Relaxed structures: amorphous Si92Al8 oxynitride with 35% N

A learned potential made each cell by melting and quenching, and DFT then relaxed it at 0 K.

A cell of the glass, with its volume free (Al3N21O39Si33), relaxed in r2SCAN+rVV10:
96
Lattice="10.6244 0 0 0 10.6244 0 0 0 10.6244" pbc="T T T"
O 7.195 2.589 0.035
Si 9.133 0.079 0.07
N 4.771 4.057 0.085
Si 5.076 5.778 0.203
Si 3.673 0.903 0.412
Si 5.828 2.875 0.756
O 7.966 9.952 0.854
O 9.847 1.159 1.015
N 0.029 5.549 0.976
N 1.679 7.766 1.015
Si 1.694 5.951 1.076
O 4.493 8.637 1.138
N 2.571 10.469 1.098
Al 8.197 3.585 1.299
Si 0.176 8.624 1.255
O 4.68 1.796 1.399
Si 2.953 8.844 1.51
N 9.427 7.738 1.615
O 6.902 7.772 1.661
O 8.047 5.256 1.823
N 4.825 6.214 1.91
Si 8.111 8.755 1.925
Si 9.378 6.078 2.072
Si 5.42 7.811 2.2
O 6.519 3.061 2.275
O 9.644 3.225 2.26
Si 10.278 1.789 2.496
O 2.338 5.435 2.501
N 0.191 9.803 2.568
Si 1.734 10.593 2.607
O 1.313 1.557 2.76
Al 5.136 2.3 3.134
Si 3.85 5.463 3.173
N 2.699 9.211 3.192
O 8.247 9.477 3.371
O 5.532 8.697 3.549
O 4.752 0.703 3.695
O 9.609 6.072 3.685
N 4.407 3.921 3.754
Si 9.677 10.048 3.915
N 9.661 1.185 4.047
N 3.711 6.646 4.49
Si 5.159 9.987 4.498
Si 2.984 8.264 4.596
O 8.869 3.855 4.949
Si 8.949 5.495 5.057
O 10.006 9.156 5.222
O 1.597 7.928 5.332
Si 9.482 2.391 5.352
Si 4.672 3.474 5.386
O 7.367 5.821 5.439
O 3.974 9.308 5.424
O 6.439 10.46 5.4
O 5.937 2.422 5.521
O 3.318 2.564 5.671
O 2.254 4.904 6.025
Si 0.142 7.95 6.028
Si 3.549 5.903 6.056
N 0.322 2.942 6.154
N 9.873 6.422 6.181
Si 6.742 1.17 6.291
Si 2.014 3.296 6.253
N 4.916 4.849 6.368
N 8.377 1.643 6.526
Si 6.435 5.588 6.747
O 3.484 6.99 7.258
O 6.066 6.989 7.499
O 10.195 10.587 7.521
N 0.366 7.991 7.744
O 6.246 0.732 7.783
O 3.771 0.984 7.808
Si 0.319 3.413 7.893
O 7.277 4.771 7.908
Si 10.146 6.506 7.88
Si 9.2 1.111 7.96
N 1.99 2.974 7.969
Si 4.695 7.494 8.233
O 4.774 9.096 8.273
Si 4.93 0.061 8.453
N 0.193 4.991 8.487
Si 2.455 1.476 8.634
O 9.948 2.407 8.636
Al 0.461 9.576 8.609
O 1.719 0.09 8.934
N 9.04 6.547 9.217
O 8.49 0.508 9.302
Si 7.777 5.398 9.333
O 4.476 6.823 9.701
Si 10.079 5.306 10.023
O 4.818 0.28 10.066
N 2.839 2.125 10.204
O 8.77 4.291 10.183
Si 3.148 3.777 10.286
O 6.621 5.808 10.333
N 2.374 5.168 10.411
O 10.375 9.523 10.423

A cell of the glass, with its volume free (Al3N21O39Si33), relaxed in r2SCAN+rVV10:
96
Lattice="10.7326 0 0 0 10.7326 0 0 0 10.7326" pbc="T T T"
N 3.519 0.081 0.086
O 5.377 1.696 0.124
Si 2.631 3.406 0.103
Si 1.491 5.902 0.34
Si 6.594 2.698 0.359
O 1.333 4.29 0.551
N 6.235 4.329 0.591
O 0.973 9.626 0.692
O 9.688 1.722 0.823
Si 4.051 7.22 0.815
Si 10.538 8.465 0.776
O 6.016 9.911 0.837
O 2.911 6.129 1.136
N 0.519 7.005 1.255
O 3.124 2.548 1.376
Si 3.499 0.984 1.583
O 7.365 2.69 1.843
O 9.512 8.939 1.994
Si 7.099 4.401 2.065
Al 8.732 1.581 2.246
N 8.54 5.146 2.262
O 4.698 7.508 2.267
O 2.278 0.343 2.39
Si 6.121 10.436 2.412
O 4.837 0.73 2.5
O 7.553 0.35 2.633
Al 1.19 7.45 2.946
O 9.979 0.579 3.185
O 6.074 4.372 3.363
Si 9.975 9.648 3.395
O 9.661 2.978 3.525
O 5.985 9.264 3.529
N 0.875 9.176 3.627
Si 9.249 4.684 3.663
Si 5.35 7.792 3.747
Si 1.873 10.576 3.849
N 2.147 6.471 4.072
O 10.523 5.518 4.26
O 6.46 6.727 4.261
Si 10.309 1.716 4.402
N 1.199 1.237 4.638
Si 6.623 5.159 4.685
O 3.247 10.402 4.698
O 1.391 3.702 4.815
O 9.16 9.468 4.801
O 8.2 4.802 4.922
Si 1.279 5.296 4.936
N 4.242 7.848 5.038
O 3.781 2.72 5.233
Si 2.174 2.424 5.428
Si 2.774 7.108 5.54
N 9.217 1.375 5.639
Si 3.775 9.317 5.769
N 5.945 4.606 6.162
Si 9.206 10.417 6.161
Si 4.926 3.197 6.354
N 2.071 5.798 6.452
N 2.385 8.556 6.466
N 5.984 1.835 6.622
Si 7.758 1.764 6.616
O 4.999 9.915 6.59
O 1.824 2.178 6.993
N 7.791 0.062 7.053
N 8.125 3.257 7.349
N 10.389 9.859 7.256
Si 1.02 8.783 7.432
Si 5.32 0.473 7.507
O 0.155 4.563 7.579
Si 7.079 4.654 7.6
N 0.105 7.325 7.637
O 3.987 3.417 7.68
Si 1.034 5.919 7.839
O 3.839 0.901 8.074
Si 9.441 4.061 8.125
Si 2.951 2.255 8.15
N 8.473 5.541 8.22
Al 9.129 7.274 8.414
O 7.927 8.536 8.436
Si 7.669 10.12 8.612
O 5.945 4.774 8.746
N 1.398 9.665 8.957
Si 10.396 9.918 9.022
N 6.052 10.604 8.978
O 9.959 2.963 9.237
O 1.547 6.038 9.423
N 9.081 0.169 9.461
O 2.238 2.457 9.572
O 7.627 2.289 9.957
O 9.925 8.448 9.969
Si 9.178 1.794 10.055
O 3.822 4.323 10.229
Si 5.262 5.055 10.167
Si 2.307 9.644 10.435
Si 5.222 0.088 10.452
O 5.135 6.633 10.5
O 3.215 8.315 10.698

A cell of the glass, with its volume free (Al3N23O42Si36), relaxed in r2SCAN+rVV10:
104
Lattice="10.9246 0 0 0 10.9246 0 0 0 10.9246" pbc="T T T"
O 5.351 0.719 0.142
Si 3.88 1.36 0.072
Si 5.855 3.123 0.222
Si 7.563 5.399 0.417
O 6.117 4.684 0.485
O 2.8 0.366 0.682
Si 10.404 5.012 0.701
O 4.26 2.828 0.762
O 6.439 9.32 0.818
O 1.868 8.99 0.918
O 6.991 2.377 1.043
N 8.806 4.351 1.104
Si 6.11 7.739 1.106
N 7.627 6.861 1.351
O 0.382 1.606 1.49
Si 10.195 0.398 1.554
O 0.731 5.638 1.555
Si 8.227 2.828 1.996
O 8.954 1.346 2.114
Si 1.512 9.313 2.512
O 5.389 7.714 2.572
Al 3.812 2.88 2.669
O 2.09 3.061 2.708
N 10.907 10.201 2.662
O 4.35 1.27 2.905
Si 0.664 2.38 2.899
O 5.03 4.05 2.993
Si 0.687 6.405 3
Si 8.239 6.864 3.035
O 10.33 3.461 3.233
O 2.775 10.102 3.227
N 9.834 6.211 3.262
O 7.524 3.231 3.437
N 1.266 7.89 3.416
Si 4.057 10.917 3.81
Si 6.343 4.304 3.862
N 7.228 5.803 3.917
N 7.739 8.398 3.86
Si 5.988 8.489 3.874
O 5.36 9.949 3.934
O 0.437 1.382 4.181
Si 10.306 4.819 4.176
N 1.085 5.24 4.26
Si 10.809 10.777 4.321
O 9.271 10.507 4.865
O 3.121 3.059 5.095
O 5.595 7.61 5.237
Al 0.688 8.203 5.233
O 3.942 0.552 5.345
Si 8.6 9.067 5.255
O 0.822 9.925 5.292
Si 2.034 4.327 5.382
Si 6.452 6.25 5.354
N 5.702 4.747 5.45
N 9.746 7.843 5.634
N 9.655 4.869 5.781
O 0.874 3.418 6.078
Si 3.585 1.866 6.185
Si 9.298 6.435 6.384
N 3.038 5.164 6.52
O 1.439 7.29 6.454
O 7.646 9.284 6.611
Si 4.6 4.466 6.71
O 9.587 2.197 6.806
Si 10.358 3.611 6.754
O 7.566 6.315 6.761
N 4.804 2.757 7.061
O 2.416 1.338 7.183
Si 2.464 6.554 7.414
O 7.237 1.389 7.657
O 7.283 3.888 7.721
Si 8.826 1.436 8.034
Si 6.247 2.62 8.001
O 5.28 5.36 7.972
O 9.834 6.524 7.98
O 3.524 7.452 8.13
Si 6.889 5.391 8.175
Si 7.236 9.007 8.179
N 10.595 4.128 8.342
O 6.075 7.944 8.291
N 9.542 10.87 8.452
Si 2.115 1.04 8.731
O 1.588 6.006 8.709
Si 0.081 5.638 8.905
N 0.625 1.663 9.247
N 8.624 8.498 9.224
Al 4.655 7.84 9.333
O 9.029 2.348 9.435
N 6.972 10.305 9.362
N 1.607 10.356 9.358
Si -0.001 0.091 9.521
O 3.404 1.665 9.487
Si 8.979 6.931 9.494
O 5.878 2.815 9.57
Si 10.552 2.953 9.556
N 7.68 5.837 9.605
Si 8.669 10.122 9.774
N 4.192 9.485 10.091
N 10.25 6.199 10.348
Si 5.71 10.163 10.535
Si 2.636 9.886 10.695
O 5.266 7.113 10.828
O 0.165 3.752 10.854
N 9.891 10.631 10.919

A cell of the glass, with its volume free (Al3N21O39Si33), relaxed in r2SCAN+rVV10:
96
Lattice="10.4526 0 0 0 10.4526 0 0 0 10.4526" pbc="T T T"
O 10.196 10.079 0.019
O 2.185 0.25 0.066
Si 1.515 6.088 0.114
N 7.763 0.716 0.214
O 6.429 5.316 0.199
Si 0.533 3.134 0.412
O 0.366 7.246 0.442
Si 3.108 1.575 0.529
Si 6.863 6.81 0.679
O 5.14 9.66 0.729
Si 8.91 10.11 0.994
O 9.582 2.902 1.206
N 2.664 5.965 1.21
N 1.951 2.602 1.28
O 4.502 1.874 1.448
Si 8.249 1.922 1.386
O 8.372 6.139 1.452
O 8.808 8.568 1.535
Si 9.702 7.193 1.62
N 7.139 3.112 1.782
N 5.852 7.309 1.987
O 4.66 4.479 2.114
Si 5.025 8.916 2.149
Si 5.485 2.972 2.228
O 8.882 0.672 2.304
Si 3.045 5.169 2.545
Al 8.115 4.533 2.577
O 3.512 8.569 2.687
Si 1.907 2.497 3.015
Si 5.431 5.916 2.97
N 10.397 6.655 3.102
N 1.816 4.209 3.331
N 5.543 10.046 3.328
O 0.613 1.629 3.463
O 3.08 1.621 3.669
N 6.769 5.182 3.654
N 3.908 6.135 3.716
O 0.005 9.406 3.716
N 9.473 3.993 3.769
Si 0.357 5.048 3.798
N 5.528 2.699 3.908
Al 4.692 1.128 4.035
Si 3.372 7.708 4.077
Si 0.257 7.889 4.294
Si 0.279 0.395 4.453
O 1.86 7.798 4.618
Si 6.369 3.891 4.773
Si 5.725 9.38 4.846
Si 9.214 2.877 5.105
O 4.538 8.281 5.133
O 7.231 8.967 5.202
O 0.69 5.562 5.321
O 1.534 0.008 5.431
N 9.514 1.105 5.441
O 7.671 3.204 5.484
O 9.556 7.747 5.459
O 5.275 0.296 5.724
O 5.53 4.727 5.861
Si 8.145 8.069 6.182
O 10.327 3.288 6.259
Si 0.633 4.655 6.641
Si 5.753 5.832 7.019
N 7.064 6.982 6.987
Si 1.826 10.026 6.958
Si 9.577 0.918 7.172
O 2.101 4.354 7.239
Si 4.821 0.609 7.312
O 4.799 2.24 7.292
O 1.874 8.457 7.257
O 3.309 0.095 7.354
N 4.159 6.337 7.367
O 10.174 5.401 7.719
O 8.576 8.721 7.66
N 0.576 0.284 7.898
N 8.289 1.384 7.963
Si 3.154 5.218 8.112
Al 3.158 7.694 8.081
O 6.391 4.922 8.186
Si 7.764 7.549 8.506
N 5.864 0.049 8.585
Si 4.691 2.81 8.818
O 2.237 6.341 9.024
Si 7.147 1.196 9.122
O 3.98 4.237 9.061
O 4.111 8.56 9.146
Si 9.609 5.168 9.2
O 8.754 6.562 9.343
O 8.506 4.024 9.436
O 3.611 1.849 9.493
N 6.227 2.675 9.508
Si 6.903 4.221 9.515
Si 0.8 0.51 9.63
O 0.503 2.113 9.615
Si 5.459 9.19 9.658
N 6.759 7.99 9.83
N 0.447 4.751 10.266

A cell of the glass, with its volume free (Al3N21O39Si33), relaxed in r2SCAN+rVV10:
96
Lattice="10.8338 0 0 0 10.8338 0 0 0 10.8338" pbc="T T T"
O 9.468 6.459 0.024
N 5.514 8.123 0.044
O 10.651 1.464 0.088
Si 10.729 5.401 0.204
N 0.142 8.773 0.25
N 6.469 0.085 0.269
Si 3.396 2.758 0.276
Si 9.425 8.039 0.501
O 2.622 4.151 0.556
O 8.417 1.515 1.257
Si 10.006 1.369 1.563
O 3.784 1.929 1.621
Si 5.629 7.549 1.659
Si 7.222 0.543 1.758
O 10.675 5.117 1.802
O 6.084 6.008 1.842
Si 0.194 9.266 1.931
O 10.659 0.024 2.162
O 5.644 3.626 2.204
N 9.535 8.347 2.188
O 6.852 8.36 2.251
O 8.181 4.459 2.443
O 4.21 7.779 2.437
O 10.246 2.654 2.544
N 1.603 8.847 2.644
Si 6.621 4.779 2.734
Si 4.897 2.312 2.788
Si 9.756 4.193 2.751
N 6.115 1.175 2.957
Si 8.18 8.788 3.103
N 7.995 10.476 3.058
Si 3.019 8.523 3.237
Si 6.832 0.189 4.175
O 4.253 2.673 4.206
O 1.696 3.025 4.289
O 6.445 4.982 4.345
N 10.129 4.518 4.39
O 5.879 9.787 4.506
O 8.091 8.167 4.565
N 3.46 8.873 4.785
Si 2.954 2.347 5.148
Si 0.416 3.399 5.164
N 2.647 0.814 5.513
Si 10.546 5.676 5.548
Si 5.025 8.888 5.501
O 7.378 0.666 5.622
O 10.549 2.123 5.841
Si 6.457 4.544 5.897
N 5.757 7.426 5.901
Si 2.898 10.12 5.913
Al 7.709 7.309 5.99
O 6.791 3.026 6.103
N 9.88 7.044 6.084
N 0.839 4.693 6.305
O 3.1 3.377 6.441
O 7.67 5.458 6.591
O 3.088 6.16 6.644
O 1.648 9.355 6.632
O 5.23 4.991 6.836
N 4.426 9.851 6.825
Si 7.22 1.678 6.889
Si 4.676 6.539 6.893
Si 2.396 4.706 7.027
Si 10.18 1.494 7.29
O 10.258 10.695 7.292
O 8.655 1.925 7.597
Si 9.881 7.139 7.776
Si 0.609 9.697 7.804
O 8.143 7.438 7.876
Si 5.322 10.537 8.045
N 6.134 1.189 8.06
Si 7.924 5.739 8.294
O 4.768 7.336 8.291
O 0.306 2.183 8.393
O 9.57 5.621 8.426
N 0.189 8.139 8.503
O 2.375 4.563 8.66
O 6.34 9.487 8.782
O 1.354 10.531 8.969
N 6.858 5.034 9.295
O 4.312 0.182 9.372
Al 2.84 10.186 9.654
Si 4.315 7.481 9.835
Al 5.725 1.372 9.879
Si 5.412 4.619 9.9
N 2.837 8.4 9.941
Si 0.623 2.435 9.95
Si 1.157 7.92 10.023
O 2.223 1.994 10.243
Si 2.566 5.219 10.152
N 4.186 5.789 10.216
N 4.901 3.032 10.251
O 0.064 3.938 10.321
Si 6.664 9.348 10.383
N 1.269 6.263 10.471
O 8.169 8.75 10.591

A cell of the glass, with its volume free (Al3N21O39Si33), relaxed in r2SCAN+rVV10:
96
Lattice="10.8485 0 0 0 10.8485 0 0 0 10.8485" pbc="T T T"
O 8.055 0.457 0.032
N 3.844 9.574 0.014
N 0.009 1.166 0.136
O 6.913 3.877 0.252
Si 8.314 4.743 0.27
Si 3.815 7.836 0.467
N 5.495 7.368 0.658
N 2.23 2.092 0.819
O 10.658 8.416 0.763
O 4.836 1.161 0.929
Si 3.907 2.515 0.958
Si 4.722 10.457 1.26
Si 7.658 10.77 1.498
Si 0.93 1.176 1.606
N 6.291 9.755 1.56
N 9.06 4.885 1.734
O 2.747 7.83 1.665
O 1.311 10.506 1.863
Si 6.425 8.073 1.961
N 8.122 7.609 2.091
Si 9.575 8.518 2.131
O 9.01 10.047 2.08
O 4.171 3.44 2.248
Al 1.433 8.828 2.232
O 7.347 1.239 2.32
Si 8.339 5.998 2.629
O 3.932 10.388 2.674
O 0.188 1.924 2.822
N 10.753 8.122 3.241
O 5.855 7.624 3.412
Si 7.204 1.68 3.841
Si 4.657 3.748 3.804
O 6.05 2.798 3.914
N 7.536 5.576 4.021
N 2.021 9.136 4.05
Si 10.277 1.755 4.239
N 8.679 2.45 4.247
Si 3.442 10.076 4.165
N 4.822 5.255 4.393
Si 5.992 6.377 4.527
Si 0.955 7.863 4.561
O 10.612 0.193 4.718
O 3.585 2.91 4.741
Si 8.16 4.109 4.742
O 6.93 0.384 4.803
N 1.471 6.382 4.948
O 4.737 9.711 5.04
N 2.592 0.435 5.088
O 9.664 4.71 5.124
Si 1.169 10.338 5.174
O 0.256 2.546 5.407
Si 3.436 1.721 5.806
Si 5.775 10.684 5.832
O 6.198 7.164 6.02
N 7.19 3.822 6.101
Si 10.46 3.8 6.166
N 0.916 9.068 6.321
N 4.993 1.261 6.404
Si 1.14 6.147 6.5
O 1.078 4.454 6.796
Al 6.028 2.676 6.888
O 6.413 9.711 6.947
O 10.479 6.452 6.985
O 2.565 2.231 7.077
Si 6.774 8.143 7.205
O 8.417 8.11 7.213
N 9.516 3.614 7.516
Si 7.855 4.161 7.617
O 2.116 6.946 7.62
Si 1.84 8.589 7.633
Si 1.987 3.473 7.866
Si 9.232 6.894 7.879
O 8.117 5.726 7.993
O 3.211 9.385 8.058
O 3.09 4.498 8.28
N 6.639 3.256 8.499
O 6.328 7.83 8.771
O 9.38 1.54 8.928
Si 10.022 3.032 9.001
Al 3.708 5.886 8.992
N 0.915 2.937 9.064
O 9.99 7.324 9.267
O 1.286 8.93 9.324
O 2.291 0.587 9.41
N 5.373 5.479 9.456
Si 2.844 9.942 9.565
O 9.744 9.893 9.59
Si 5.827 3.887 9.876
Si 6.295 6.752 10.043
O 3.166 7.097 10.042
Si 10.586 8.61 9.993
O 9.355 4.014 10.08
Si 9.495 0.539 10.172
Si 1.426 1.75 10.189
O 4.43 3.188 10.406
O 7.766 6.216 10.516
